Relaxed point defects in Ba3Zn2B3O9F (Pnma)

Each is one defect in a periodic cell, named by the atoms that it adds and removes. Nearby atoms may have rearranged, and its site needn't be the most stable one. Unless it was free, the lattice is the bulk crystal's, which may come from another functional.

Zn in place of one B atom (B23Ba24F8O72Zn17, charge -1), relaxed in r2SCAN:
144
Lattice="-8.1255 0 7.138 -8.1255 0 -7.138 0 -17.3863 0" pbc="T T T"
Zn -8.735 -15.776 -6.479
Zn -8.69 -10.109 -6.468
O -8.859 -16.525 -4.719
O -8.832 -9.553 -4.654
Ba -8.397 -6.627 -4.673
Ba -8.443 -2.171 -4.729
Ba -10.702 -13.054 -4.539
O -10.742 -0.555 -4.429
B -10.162 -16.705 -4.299
O -10.666 -8.08 -4.348
B -10.137 -9.345 -4.244
F -8.132 -13.152 -4.05
B -10.756 -4.434 -4.047
O -10.852 -15.653 -3.725
O -5.541 -11.817 -3.736
O -10.855 -10.399 -3.722
O -4.934 -14.092 -3.65
O -10.867 -3.146 -3.553
O -5.464 -6.967 -3.408
O -5.329 -1.727 -3.368
O -11.093 -5.439 -3.146
F -8.161 -4.421 -3.143
B -5.546 -13.019 -3.031
Zn -11.648 -1.457 -2.961
O -5.59 -16.762 -2.914
Zn -11.682 -7.276 -2.912
Zn -3.576 -7.295 -2.938
B -6.082 -0.659 -2.933
B -6.131 -8.037 -2.844
Zn -3.459 -1.432 -2.837
O -5.507 -9.251 -2.693
Ba -5.609 -4.332 -2.659
Ba -7.846 -15.322 -2.502
O -7.384 -0.877 -2.511
Ba -7.856 -10.882 -2.434
O -7.443 -7.897 -2.442
O -6.131 -13.107 -1.798
O -14.012 -12.606 -1.82
O -10.081 -12.942 -1.737
O -1.95 -12.895 -1.712
O -11.461 -0.886 -1.175
Ba -11.858 -15.157 -1.101
Ba -3.783 -15.239 -1.124
Ba -11.917 -10.75 -1.105
Ba -3.824 -10.759 -1.092
O -11.491 -7.847 -1.098
O -3.275 -7.643 -1.098
O -3.413 -0.726 -1.07
Ba -1.643 -4.414 -1.026
Ba -9.679 -4.269 -0.999
O -9.616 -16.787 -0.945
O -1.44 -16.822 -0.774
O -1.585 -9.28 -0.751
O -9.607 -9.25 -0.757
B -10.17 -0.644 -0.769
B -10.184 -8.008 -0.68
B -1.995 -7.97 -0.684
Zn -7.608 -7.237 -0.663
Zn -7.561 -1.405 -0.691
B -2.083 -0.634 -0.663
B -9.598 -13.023 -0.46
F -4.15 -4.236 -0.479
F -12.192 -4.072 -0.495
B -1.585 -13.023 -0.401
O -14.524 -5.646 -0.354
O -6.699 -5.558 -0.333
O -7.043 -3.245 -0.268
O -1.19 -6.973 -0.175
O -9.499 -6.917 -0.163
O -15.492 -3.529 -0.24
O -1.48 -1.769 -0.158
O -9.454 -1.657 -0.158
O -15.122 -15.203 0.017
O -6.859 -15.698 0.077
O -14.93 -10.315 0.138
O -9.51 -14.224 0.232
O -9.155 -11.92 0.246
O -6.7 -10.418 0.156
O -1.723 -14.217 0.291
O -1.094 -11.956 0.344
F -4.123 -12.873 0.426
B -14.753 -4.489 0.409
B -6.635 -4.381 0.408
F -12.119 -12.864 0.51
Zn -8.75 -15.982 0.595
Zn -14.199 -16.676 0.68
B -6.101 -16.684 0.676
Zn -8.6 -10.103 0.661
B -14.203 -9.312 0.742
B -6.072 -9.322 0.707
O -6.534 -0.602 0.741
O -6.731 -8.122 0.844
O -14.729 -8.06 0.903
O -14.755 -1.032 0.874
Ba -6.628 -13.101 0.958
Ba -14.657 -12.882 1.001
O -12.383 -16.385 1.106
O -4.753 -9.412 1.112
Ba -12.436 -6.497 1.118
Ba -4.409 -6.545 1.114
Ba -4.322 -2.1 1.104
O -4.856 -16.351 1.165
O -12.908 -9.565 1.15
Ba -12.353 -2.004 1.17
O -14.281 -4.389 1.689
O -6.195 -4.359 1.704
O -2.224 -4.678 1.81
O -10.193 -4.268 1.785
O -8.756 -16.581 2.391
Ba -8.365 -2.186 2.413
O -8.857 -9.627 2.484
Ba -8.46 -6.633 2.477
Ba -10.593 -13.096 2.62
O -10.699 -8.167 2.79
B -10.02 -16.765 2.93
Zn -12.564 -15.918 2.904
Zn -12.762 -10.156 2.945
Zn -4.62 -10.172 2.866
B -10.161 -9.426 2.889
O -10.561 -0.635 2.876
Zn -4.635 -15.979 3.01
O -5.247 -11.991 3.064
B -10.695 -4.328 3.058
F -8.064 -13.068 3.168
O -10.878 -10.477 3.425
O -10.651 -15.711 3.558
O -11.039 -5.537 3.637
O -5.339 -14.261 3.673
O -5.452 -7.03 3.692
O -5.408 -1.787 3.682
O -10.894 -3.211 3.851
F -8.162 -4.49 4.003
B -5.511 -12.94 4.051
B -6.135 -8.099 4.236
O -5.569 -9.345 4.341
B -6.138 -0.773 4.281
O -5.62 -16.897 4.409
Ba -5.611 -4.374 4.528
Ba -7.827 -15.308 4.665
Ba -7.886 -10.84 4.741
O -7.433 -7.924 4.682
O -7.423 -1.045 4.705
Zn -7.438 -7.243 6.468
Zn -7.653 -1.606 6.519

B in place of one F atom (B25Ba24F7O72Zn16, charge -2), loosely relaxed in r2SCAN:
144
Lattice="-8.1255 0 7.138 -8.1255 0 -7.138 0 -17.3863 0" pbc="T T T"
Zn -8.6 -15.917 -6.43
Zn -8.567 -10.214 -6.369
O -6.188 -4.356 -5.403
O -8.89 -16.735 -4.739
O -8.896 -9.318 -4.723
Ba -8.477 -6.55 -4.704
Ba -8.477 -2.14 -4.705
Ba -10.373 -13.034 -4.515
O -10.832 -8.044 -4.409
O -10.815 -0.638 -4.405
B -10.197 -16.799 -4.318
B -10.207 -9.265 -4.316
B -10.709 -4.343 -3.977
O -10.838 -15.697 -3.787
B -7.38 -13.018 -3.778
O -10.844 -10.373 -3.793
O -5.328 -6.867 -3.41
O -5.344 -1.822 -3.433
B -5.738 -13.032 -3.297
O -10.935 -5.507 -3.259
O -10.921 -3.177 -3.259
O -4.876 -14.214 -3.2
O -4.844 -11.875 -3.185
F -8.136 -4.344 -3.115
B -6.07 -7.907 -2.884
Zn -11.727 -7.263 -2.898
Zn -3.456 -7.285 -2.904
Zn -11.717 -1.422 -2.897
Zn -3.473 -1.414 -2.917
B -6.079 -0.781 -2.899
O -5.541 -16.925 -2.758
O -5.538 -9.153 -2.744
Ba -5.605 -4.342 -2.559
Ba -7.861 -15.5 -2.475
Ba -7.872 -10.557 -2.473
O -7.383 -7.658 -2.503
O -7.391 -1.028 -2.511
O -6.889 -13.021 -2.233
O -13.994 -13.049 -1.949
O -10.335 -13.042 -1.709
Ba -3.682 -15.303 -1.099
Ba -11.945 -15.222 -1.098
Ba -11.96 -10.87 -1.1
Ba -3.668 -10.77 -1.083
O -11.556 -7.774 -1.076
O -3.275 -7.842 -1.095
O -11.542 -0.915 -1.074
O -3.299 -0.869 -1.106
Ba -1.49 -4.352 -0.97
Ba -9.644 -4.341 -0.968
O -9.695 -16.839 -0.794
O -1.415 -16.834 -0.781
O -9.713 -9.238 -0.783
O -1.386 -9.249 -0.723
B -10.25 -7.987 -0.675
B -1.974 -8.019 -0.651
Zn -7.635 -7.268 -0.66
Zn -7.619 -1.418 -0.666
B -10.234 -0.703 -0.678
B -1.996 -0.681 -0.68
B -1.45 -13.069 -0.481
B -9.744 -13.038 -0.471
F -4.05 -4.359 -0.458
F -12.175 -4.346 -0.418
O -14.933 -5.531 -0.286
O -14.96 -3.192 -0.283
O -9.517 -6.932 -0.158
O -6.886 -5.507 -0.236
O -6.857 -3.175 -0.24
O -9.502 -1.758 -0.161
O -1.298 -6.931 -0.123
O -1.312 -1.755 -0.136
O -14.874 -15.733 0.026
O -14.85 -10.365 0.032
O -6.788 -15.667 0.172
O -9.458 -14.209 0.215
O -9.482 -11.863 0.217
O -1.291 -11.866 0.187
O -6.812 -10.407 0.181
O -1.309 -14.218 0.281
F -4.137 -13.035 0.285
B -14.731 -4.361 0.431
B -6.626 -4.343 0.467
Zn -8.696 -15.934 0.624
F -12.255 -13.052 0.555
Zn -8.72 -10.14 0.64
B -14.179 -16.717 0.702
B -6.088 -16.735 0.684
B -14.163 -9.38 0.716
B -6.106 -9.341 0.688
Ba -14.85 -13.052 0.809
Ba -6.698 -13.039 0.845
O -6.669 -8.089 0.791
O -14.707 -0.595 0.85
O -6.658 -0.598 0.789
O -14.698 -8.118 0.867
O -4.777 -16.591 1.082
O -4.795 -9.49 1.083
Ba -12.487 -6.555 1.146
Ba -4.382 -6.589 1.079
Ba -12.484 -2.147 1.14
Ba -4.376 -2.108 1.083
O -12.91 -16.458 1.18
O -12.893 -9.632 1.194
O -6.148 -4.346 1.748
O -10.227 -4.337 1.863
O -2.148 -4.344 1.862
O -8.808 -16.616 2.401
O -8.804 -9.473 2.421
Ba -8.393 -2.125 2.449
Ba -8.403 -6.565 2.461
Ba -10.769 -13.044 2.735
O -10.673 -8.046 2.702
O -10.67 -0.662 2.697
B -10.116 -16.793 2.83
Zn -4.612 -15.911 2.861
Zn -4.62 -10.167 2.863
B -10.11 -9.294 2.854
Zn -12.782 -15.836 2.981
F -8.154 -13.025 3.036
Zn -12.78 -10.248 2.999
O -5.501 -14.226 3.123
O -5.469 -11.872 3.128
B -10.617 -4.35 3.177
O -10.788 -15.761 3.417
O -10.773 -10.321 3.464
O -5.482 -6.948 3.695
O -5.47 -1.754 3.7
B -5.595 -13.047 3.849
O -10.784 -5.524 3.894
O -10.833 -3.192 3.906
F -8.079 -4.337 4.016
B -6.142 -8.036 4.244
B -6.131 -0.665 4.246
O -5.535 -16.82 4.334
O -5.55 -9.268 4.332
Ba -7.853 -15.262 4.593
Ba -7.858 -10.826 4.629
Ba -5.56 -4.349 4.57
O -7.438 -7.867 4.691
O -7.428 -0.832 4.689
O -9.851 -13.115 5.33
Zn -7.543 -7.334 6.522
Zn -7.55 -1.395 6.51

B in place of one F atom (B25Ba24F7O72Zn16, charge -1, atomic moments summing to 0.5 μB), loosely relaxed in r2SCAN:
144
Lattice="-8.1255 0 7.138 -8.1255 0 -7.138 0 -17.3863 0" pbc="T T T"
Zn -8.647 -15.958 -6.482
Zn -8.642 -10.142 -6.473
O -6.182 -4.347 -5.398
O -8.882 -16.668 -4.737
O -8.886 -9.415 -4.737
Ba -8.47 -6.548 -4.698
Ba -8.468 -2.146 -4.704
Ba -10.507 -13.045 -4.499
O -10.788 -8.072 -4.407
O -10.786 -0.622 -4.41
B -10.191 -16.774 -4.316
B -10.194 -9.306 -4.315
B -10.697 -4.347 -3.987
O -10.846 -15.688 -3.769
O -10.85 -10.391 -3.767
B -7.37 -13.029 -3.674
O -5.349 -6.885 -3.423
O -5.36 -1.802 -3.434
O -4.868 -14.213 -3.256
B -5.702 -13.036 -3.325
O -10.924 -5.514 -3.274
O -10.916 -3.18 -3.271
O -4.855 -11.869 -3.244
F -8.127 -4.348 -3.113
B -6.077 -7.933 -2.899
Zn -11.701 -7.274 -2.906
Zn -3.471 -7.275 -2.924
Zn -11.698 -1.421 -2.908
Zn -3.481 -1.419 -2.931
B -6.086 -0.757 -2.904
O -5.552 -16.894 -2.779
O -5.544 -9.182 -2.776
Ba -5.589 -4.339 -2.567
O -7.391 -7.704 -2.502
O -7.398 -0.987 -2.503
Ba -7.898 -15.531 -2.448
Ba -7.892 -10.543 -2.448
O -6.861 -13.034 -2.231
O -14.014 -13.04 -1.918
O -10.327 -13.045 -1.696
Ba -3.697 -15.305 -1.111
Ba -11.946 -15.23 -1.093
Ba -11.947 -10.862 -1.088
Ba -3.691 -10.778 -1.102
O -11.533 -7.792 -1.084
O -3.311 -7.814 -1.107
O -11.53 -0.906 -1.084
O -3.32 -0.88 -1.115
Ba -9.654 -4.34 -0.976
Ba -1.497 -4.343 -0.974
O -9.679 -16.838 -0.794
O -1.443 -16.833 -0.826
O -9.681 -9.243 -0.79
O -1.435 -9.245 -0.811
B -10.226 -7.992 -0.68
B -2.008 -8.006 -0.689
Zn -7.616 -7.25 -0.667
Zn -7.612 -1.439 -0.667
B -10.223 -0.704 -0.683
B -2.016 -0.687 -0.7
B -9.74 -13.042 -0.456
F -4.049 -4.354 -0.452
B -1.468 -13.056 -0.421
F -12.176 -4.348 -0.425
O -14.934 -5.523 -0.277
O -14.961 -3.185 -0.277
O -9.5 -6.935 -0.164
O -6.857 -5.508 -0.245
O -6.842 -3.178 -0.245
O -9.495 -1.758 -0.164
O -1.314 -6.947 -0.132
O -1.321 -1.743 -0.14
O -14.9 -15.697 0.08
O -6.801 -15.668 0.147
O -14.896 -10.395 0.088
O -9.46 -14.212 0.234
O -9.475 -11.866 0.232
O -6.807 -10.412 0.154
O -1.323 -14.213 0.337
F -4.144 -13.038 0.301
O -1.326 -11.871 0.293
B -14.73 -4.351 0.438
B -6.612 -4.345 0.463
Zn -8.701 -15.944 0.643
F -12.27 -13.048 0.573
B -14.192 -16.705 0.712
B -6.093 -16.73 0.674
Zn -8.708 -10.141 0.65
B -14.189 -9.386 0.721
B -6.1 -9.349 0.676
Ba -14.845 -13.05 0.824
O -6.656 -8.096 0.779
O -14.719 -0.582 0.842
O -6.651 -0.596 0.78
Ba -6.7 -13.048 0.877
O -14.717 -8.122 0.85
O -4.787 -16.563 1.081
O -4.793 -9.515 1.083
Ba -12.49 -6.554 1.128
Ba -4.377 -6.577 1.091
Ba -12.485 -2.144 1.125
Ba -4.372 -2.116 1.091
O -12.916 -16.452 1.171
O -12.913 -9.638 1.18
O -6.148 -4.348 1.749
O -10.227 -4.339 1.851
O -2.125 -4.347 1.856
O -8.789 -16.623 2.416
O -8.786 -9.46 2.422
Ba -8.398 -6.56 2.46
Ba -8.388 -2.131 2.455
Ba -10.745 -13.047 2.725
O -10.678 -8.057 2.697
O -10.672 -0.651 2.695
B -10.099 -16.794 2.84
B -10.094 -9.294 2.85
Zn -4.621 -15.927 2.871
Zn -4.625 -10.154 2.873
Zn -12.731 -15.864 2.971
Zn -12.716 -10.218 2.983
F -8.143 -13.032 3.064
O -5.465 -14.218 3.159
O -5.449 -11.873 3.157
B -10.625 -4.35 3.162
O -10.763 -15.753 3.426
O -10.748 -10.335 3.448
O -5.457 -6.956 3.701
O -5.454 -1.744 3.702
B -5.59 -13.043 3.884
O -10.796 -5.524 3.881
O -10.846 -3.192 3.89
F -8.082 -4.34 4.016
B -6.13 -8.033 4.254
B -6.125 -0.666 4.253
O -5.538 -16.816 4.352
O -5.545 -9.271 4.352
Ba -7.841 -15.272 4.602
Ba -7.842 -10.815 4.613
Ba -5.556 -4.341 4.561
O -7.427 -7.856 4.693
O -7.424 -0.839 4.689
O -9.849 -13.08 5.386
Zn -7.551 -7.299 6.512
Zn -7.556 -1.401 6.506

B in place of one O atom (B25Ba24F8O71Zn16, charge -1), loosely relaxed in r2SCAN:
144
Lattice="-8.1255 0 7.138 -8.1255 0 -7.138 0 -17.3863 0" pbc="T T T"
Zn -8.689 -15.928 -6.456
O -6.333 -3.958 -5.389
B -7.113 -8.745 -5.184
O -8.626 -9.453 -4.912
O -8.855 -16.491 -4.643
Ba -8.417 -6.14 -4.605
Ba -8.385 -2.027 -4.649
Ba -10.667 -12.998 -4.545
O -10.491 -7.984 -4.457
B -9.924 -9.211 -4.398
O -10.697 -0.566 -4.297
B -10.163 -16.692 -4.226
F -8.112 -12.891 -4.025
B -10.755 -4.232 -3.971
O -10.577 -10.306 -3.871
O -5.442 -14.223 -3.837
O -10.883 -15.627 -3.724
O -5.167 -11.894 -3.653
O -5.612 -6.801 -3.719
B -6.415 -8.052 -3.564
O -5.38 -1.706 -3.35
O -10.798 -5.456 -3.323
O -11.196 -3.171 -3.213
B -5.575 -13.073 -3.063
Zn -11.501 -7.236 -2.967
F -8.126 -4.056 -2.954
O -5.456 -9.05 -2.917
Zn -3.88 -7.422 -2.937
Zn -3.476 -1.48 -2.893
Zn -11.766 -1.355 -2.872
B -6.106 -0.668 -2.801
O -5.599 -16.782 -2.724
O -7.558 -7.837 -2.642
Ba -5.536 -4.372 -2.609
Ba -7.692 -10.636 -2.528
Ba -7.867 -15.205 -2.418
O -7.403 -0.889 -2.378
O -14.08 -13.256 -1.831
O -6.086 -13.111 -1.794
O -2.007 -13.182 -1.737
O -10.099 -13.078 -1.714
Ba -3.788 -10.777 -1.199
Ba -11.935 -15.282 -1.105
Ba -3.867 -15.322 -1.113
Ba -11.802 -10.831 -1.112
O -3.319 -7.803 -1.136
O -11.29 -7.674 -1.132
O -3.376 -0.852 -1.107
O -11.559 -0.764 -1.078
O -1.448 -9.257 -0.979
Ba -1.508 -4.445 -1.039
Ba -9.707 -4.407 -0.901
O -9.649 -16.78 -0.797
O -9.561 -9.269 -0.822
B -2 -7.998 -0.771
Zn -7.342 -7.283 -0.845
O -1.582 -16.746 -0.727
B -10.003 -7.972 -0.709
B -10.244 -0.628 -0.674
B -2.082 -0.641 -0.667
Zn -7.662 -1.543 -0.621
B -1.579 -13.036 -0.451
F -4.016 -4.164 -0.485
O -15.155 -3.343 -0.49
B -9.599 -13.022 -0.442
F -12.262 -4.304 -0.388
O -6.537 -5.55 -0.335
O -1.298 -6.989 -0.156
O -1.364 -1.698 -0.152
Zn -15.576 -7.589 -0.097
O -9.226 -6.984 -0.146
O -9.584 -1.705 -0.124
O -14.919 -15.753 0.15
O -14.96 -10.685 0.053
O -14.903 -5.615 0.053
O -7.285 -3.338 0.052
O -6.741 -15.742 0.161
O -9.161 -14.151 0.236
O -1.685 -11.824 0.23
O -6.748 -10.443 0.17
O -1.02 -14.07 0.288
O -9.5 -11.837 0.281
Zn -0.606 -10.264 0.448
F -4.087 -13.196 0.455
F -12.14 -13.147 0.487
B -6.594 -4.448 0.513
B -14.811 -4.301 0.472
B -14.21 -16.8 0.693
B -6.072 -16.823 0.7
Zn -8.643 -15.989 0.654
Zn -8.644 -10.114 0.656
B -6.023 -9.384 0.701
O -6.553 -8.125 0.768
O -14.738 -0.68 0.782
O -6.647 -0.679 0.799
Ba -6.617 -13.062 0.943
B -14.36 -9.756 0.942
Ba -14.666 -13.155 1.003
O -12.955 -9.708 0.952
Ba -4.297 -6.567 1.043
O -4.767 -16.656 1.132
O -12.919 -16.58 1.138
O -4.724 -9.613 1.121
Ba -12.489 -6.613 1.073
Ba -12.443 -2.108 1.159
Ba -4.287 -2.146 1.189
O -10.292 -4.601 1.823
O -6.004 -4.453 1.751
O -2.156 -4.107 1.886
O -8.851 -16.458 2.478
O -8.829 -9.471 2.463
Ba -8.418 -6.707 2.501
Ba -8.435 -2.187 2.473
Ba -10.636 -13.027 2.62
Zn -12.753 -10.092 2.834
O -10.762 -8.114 2.764
O -10.665 -0.58 2.79
B -10.148 -16.699 2.891
Zn -12.771 -15.969 2.932
Zn -4.65 -15.92 2.885
Zn -4.407 -10.08 2.93
B -10.164 -9.344 2.858
O -5.352 -14.133 3.139
F -8.076 -12.895 3.143
B -10.742 -4.474 3.112
O -10.834 -10.442 3.339
O -10.887 -15.659 3.425
O -5.041 -11.845 3.583
O -5.287 -6.967 3.727
O -10.866 -3.203 3.689
O -5.527 -1.682 3.745
O -11.093 -5.545 3.909
F -8.136 -4.443 3.941
B -5.469 -13.087 4.043
B -6.206 -0.601 4.268
O -5.61 -16.747 4.365
O -5.38 -9.254 4.393
B -5.941 -7.985 4.409
Ba -7.638 -10.688 4.604
Ba -5.598 -4.406 4.559
Ba -7.889 -15.206 4.713
O -7.51 -0.755 4.694
O -7.145 -7.777 5.023
Zn -7.6 -1.5 6.453

B in place of one O atom (B25Ba24F8O71Zn16, charge -3), loosely relaxed in r2SCAN:
144
Lattice="-8.1255 0 7.138 -8.1255 0 -7.138 0 -17.3863 0" pbc="T T T"
Zn -8.646 -15.98 -6.509
Zn -8.644 -10.106 -6.51
O -10.187 -4.35 -5.306
O -8.815 -16.536 -4.699
O -8.815 -9.55 -4.7
Ba -8.402 -6.592 -4.667
Ba -8.401 -2.111 -4.671
Ba -10.679 -13.045 -4.416
O -10.665 -8.105 -4.394
O -10.663 -0.597 -4.395
B -10.105 -16.723 -4.264
O -5.481 -14.213 -4.289
O -5.464 -11.882 -4.294
B -10.105 -9.364 -4.264
F -8.22 -13.04 -4.134
B -10.633 -4.349 -4.013
O -10.834 -15.698 -3.699
O -10.831 -10.391 -3.7
B -5.537 -13.045 -3.397
O -5.412 -6.938 -3.431
O -5.412 -1.764 -3.43
O -10.862 -5.515 -3.3
O -10.857 -3.184 -3.297
F -8.09 -4.354 -3.122
B -6.107 -8.006 -2.875
Zn -11.609 -7.283 -2.924
Zn -3.538 -7.298 -2.907
Zn -11.606 -1.415 -2.924
Zn -3.537 -1.4 -2.907
B -6.105 -0.694 -2.874
O -5.527 -16.848 -2.758
O -5.53 -9.24 -2.76
Ba -5.559 -4.35 -2.583
Ba -7.686 -15.122 -2.482
Ba -7.689 -10.967 -2.478
O -7.405 -7.793 -2.453
O -7.404 -0.908 -2.454
B -5.781 -13.041 -1.805
O -10.097 -13.045 -1.706
Ba -11.89 -15.292 -1.082
Ba -11.89 -10.8 -1.08
O -11.48 -7.771 -1.097
O -3.336 -7.823 -1.092
O -11.478 -0.928 -1.096
O -3.335 -0.881 -1.091
Ba -3.791 -15.163 -1.032
Ba -3.79 -10.927 -1.037
Ba -9.614 -4.349 -0.983
Ba -1.489 -4.348 -0.981
O -1.391 -16.885 -0.875
O -1.39 -9.203 -0.875
O -9.646 -16.839 -0.771
O -9.65 -9.249 -0.769
B -10.182 -7.998 -0.672
B -2.022 -8.001 -0.704
B -10.179 -0.704 -0.671
B -2.022 -0.701 -0.703
Zn -7.575 -7.293 -0.635
Zn -7.574 -1.405 -0.635
F -12.156 -4.354 -0.46
B -9.723 -13.045 -0.389
B -1.44 -13.045 -0.422
F -4.022 -4.353 -0.445
O -14.953 -5.514 -0.288
O -6.816 -5.515 -0.279
O -14.943 -3.183 -0.291
O -6.817 -3.187 -0.285
O -9.464 -6.939 -0.136
O -1.353 -6.929 -0.125
O -9.462 -1.762 -0.135
O -1.351 -1.773 -0.125
O -14.867 -15.738 0.086
O -14.864 -10.349 0.085
O -6.841 -15.705 0.326
O -9.572 -14.219 0.335
O -1.253 -14.22 0.289
F -12.23 -13.045 0.283
O -9.569 -11.87 0.334
O -1.247 -11.868 0.287
O -6.842 -10.381 0.325
B -14.724 -4.349 0.426
B -6.585 -4.349 0.435
B -14.187 -16.777 0.678
Zn -8.733 -15.922 0.677
F -3.949 -13.042 0.658
Zn -8.735 -10.164 0.677
B -14.185 -9.309 0.678
B -6.111 -16.762 0.793
Ba -14.823 -13.043 0.85
B -6.112 -9.325 0.793
O -14.785 -8.074 0.841
O -14.785 -0.626 0.843
O -6.636 -8.051 0.873
O -6.634 -0.65 0.874
Ba -6.527 -13.044 0.999
O -12.878 -16.647 1.089
O -12.877 -9.439 1.09
Ba -12.497 -6.577 1.119
Ba -4.341 -6.585 1.112
Ba -12.496 -2.126 1.119
Ba -4.338 -2.117 1.112
O -4.789 -16.59 1.163
O -4.79 -9.499 1.162
O -14.281 -4.35 1.722
O -6.131 -4.347 1.727
O -10.23 -4.351 1.845
O -8.86 -16.565 2.487
O -8.861 -9.521 2.487
Ba -8.451 -6.587 2.459
Ba -8.45 -2.116 2.457
Ba -10.84 -13.043 2.611
O -10.723 -8.095 2.744
O -10.723 -0.607 2.743
B -10.171 -16.738 2.886
Zn -4.593 -15.974 2.947
Zn -12.78 -15.915 2.893
Zn -12.779 -10.172 2.894
Zn -4.591 -10.111 2.947
B -10.171 -9.35 2.888
F -8.231 -13.044 3.077
B -10.674 -4.35 3.141
O -10.872 -15.689 3.433
O -5.272 -14.219 3.415
O -5.27 -11.868 3.42
O -10.872 -10.399 3.435
O -5.362 -6.948 3.702
O -5.36 -1.75 3.703
O -10.901 -5.518 3.853
O -10.898 -3.181 3.854
F -8.101 -4.353 4.002
B -5.595 -13.044 4.069
B -6.098 -7.985 4.252
B -6.097 -0.714 4.253
O -5.574 -16.843 4.387
O -5.573 -9.242 4.386
Ba -5.561 -4.35 4.54
Ba -7.872 -15.218 4.643
Ba -7.874 -10.87 4.645
O -7.397 -7.739 4.647
O -7.396 -0.963 4.647
O -6.215 -13.045 5.284
O -9.904 -13.046 5.398
Zn -7.597 -7.29 6.481
Zn -7.597 -1.408 6.482

B in place of one O atom (B25Ba24F8O71Zn16, charge -2, atomic moments summing to 0.5 μB), relaxed in r2SCAN:
144
Lattice="-8.1255 0 7.138 -8.1255 0 -7.138 0 -17.3863 0" pbc="T T T"
Zn -8.639 -15.973 -6.492
Zn -8.636 -10.113 -6.493
O -10.196 -4.348 -5.302
O -8.82 -16.547 -4.689
O -8.819 -9.54 -4.69
Ba -8.411 -6.596 -4.667
Ba -8.41 -2.105 -4.667
Ba -10.689 -13.046 -4.426
O -10.677 -8.103 -4.393
O -10.678 -0.6 -4.393
B -10.114 -16.733 -4.259
O -5.473 -14.217 -4.263
O -5.464 -11.878 -4.266
B -10.112 -9.356 -4.259
F -8.226 -13.043 -4.138
B -10.638 -4.349 -4.008
O -10.829 -15.7 -3.69
O -10.826 -10.389 -3.69
B -5.542 -13.046 -3.411
O -5.411 -6.957 -3.425
O -5.41 -1.745 -3.425
O -10.866 -5.515 -3.295
O -10.861 -3.183 -3.291
F -8.09 -4.354 -3.124
B -6.109 -8.025 -2.874
Zn -11.622 -7.278 -2.923
Zn -3.534 -7.296 -2.91
Zn -11.622 -1.422 -2.921
Zn -3.533 -1.401 -2.91
B -6.107 -0.677 -2.874
O -5.537 -16.824 -2.763
O -5.54 -9.265 -2.765
Ba -5.556 -4.348 -2.582
Ba -7.73 -15.141 -2.497
Ba -7.733 -10.95 -2.495
O -7.406 -7.808 -2.453
O -7.405 -0.892 -2.453
B -5.802 -13.042 -1.817
O -10.08 -13.045 -1.713
Ba -11.887 -15.296 -1.077
Ba -3.769 -15.161 -1.058
Ba -3.767 -10.928 -1.059
Ba -11.889 -10.793 -1.078
O -11.471 -7.785 -1.103
O -3.341 -7.82 -1.095
O -11.47 -0.913 -1.101
O -3.34 -0.883 -1.094
Ba -9.616 -4.35 -0.981
Ba -1.494 -4.349 -0.98
O -1.43 -16.86 -0.836
O -9.628 -16.832 -0.789
O -9.631 -9.255 -0.786
O -1.43 -9.229 -0.836
B -10.17 -8.005 -0.681
B -2.033 -8.008 -0.695
B -10.169 -0.695 -0.681
B -2.033 -0.694 -0.694
Zn -7.571 -7.294 -0.636
Zn -7.57 -1.403 -0.636
F -12.159 -4.354 -0.455
B -9.706 -13.044 -0.396
B -1.454 -13.044 -0.404
F -4.03 -4.354 -0.444
O -14.953 -5.515 -0.283
O -6.819 -5.516 -0.276
O -14.942 -3.182 -0.287
O -6.817 -3.183 -0.28
O -9.458 -6.948 -0.138
O -1.351 -6.938 -0.133
O -9.457 -1.752 -0.138
O -1.349 -1.764 -0.132
O -14.869 -15.73 0.098
O -14.866 -10.358 0.098
O -6.824 -15.69 0.276
O -9.559 -14.218 0.331
O -1.273 -14.222 0.309
F -12.227 -13.044 0.299
O -9.551 -11.87 0.328
O -1.267 -11.867 0.308
O -6.824 -10.397 0.273
B -14.721 -4.348 0.429
B -6.586 -4.348 0.436
B -14.186 -16.775 0.681
Zn -8.716 -15.92 0.668
F -3.964 -13.042 0.653
Zn -8.715 -10.165 0.667
B -14.185 -9.311 0.68
B -6.096 -16.742 0.766
B -6.097 -9.345 0.764
O -14.784 -8.077 0.838
O -14.784 -0.623 0.84
Ba -14.823 -13.046 0.854
O -6.624 -8.074 0.859
O -6.623 -0.627 0.859
Ba -6.546 -13.046 1.031
O -12.875 -16.641 1.086
O -12.875 -9.444 1.087
Ba -12.486 -6.581 1.115
Ba -4.343 -6.586 1.111
Ba -12.485 -2.119 1.115
Ba -4.342 -2.114 1.111
O -4.78 -16.557 1.151
O -4.781 -9.531 1.151
O -14.277 -4.349 1.725
O -6.132 -4.347 1.727
O -10.224 -4.349 1.845
O -8.852 -16.554 2.474
O -8.853 -9.534 2.474
Ba -8.441 -6.585 2.456
Ba -8.44 -2.116 2.454
Ba -10.816 -13.047 2.614
O -10.708 -0.601 2.748
O -10.71 -8.1 2.75
B -10.159 -16.731 2.88
Zn -4.592 -15.975 2.947
Zn -12.766 -15.925 2.884
Zn -12.768 -10.164 2.884
Zn -4.59 -10.11 2.948
B -10.161 -9.357 2.881
F -8.22 -13.043 3.096
B -10.671 -4.349 3.139
O -10.865 -15.683 3.427
O -5.281 -14.219 3.417
O -5.277 -11.867 3.421
O -10.867 -10.407 3.427
O -5.379 -6.948 3.709
O -5.378 -1.751 3.708
O -10.904 -5.517 3.848
O -10.898 -3.18 3.85
F -8.105 -4.355 4.005
B -5.593 -13.044 4.077
B -6.106 -7.992 4.256
B -6.106 -0.708 4.256
O -5.572 -16.842 4.387
O -5.571 -9.245 4.386
Ba -5.562 -4.35 4.543
Ba -7.877 -15.232 4.654
Ba -7.876 -10.857 4.658
O -7.408 -7.762 4.656
O -7.408 -0.94 4.656
O -6.205 -13.045 5.295
O -9.92 -13.045 5.416
Zn -7.596 -7.284 6.484
Zn -7.595 -1.414 6.485
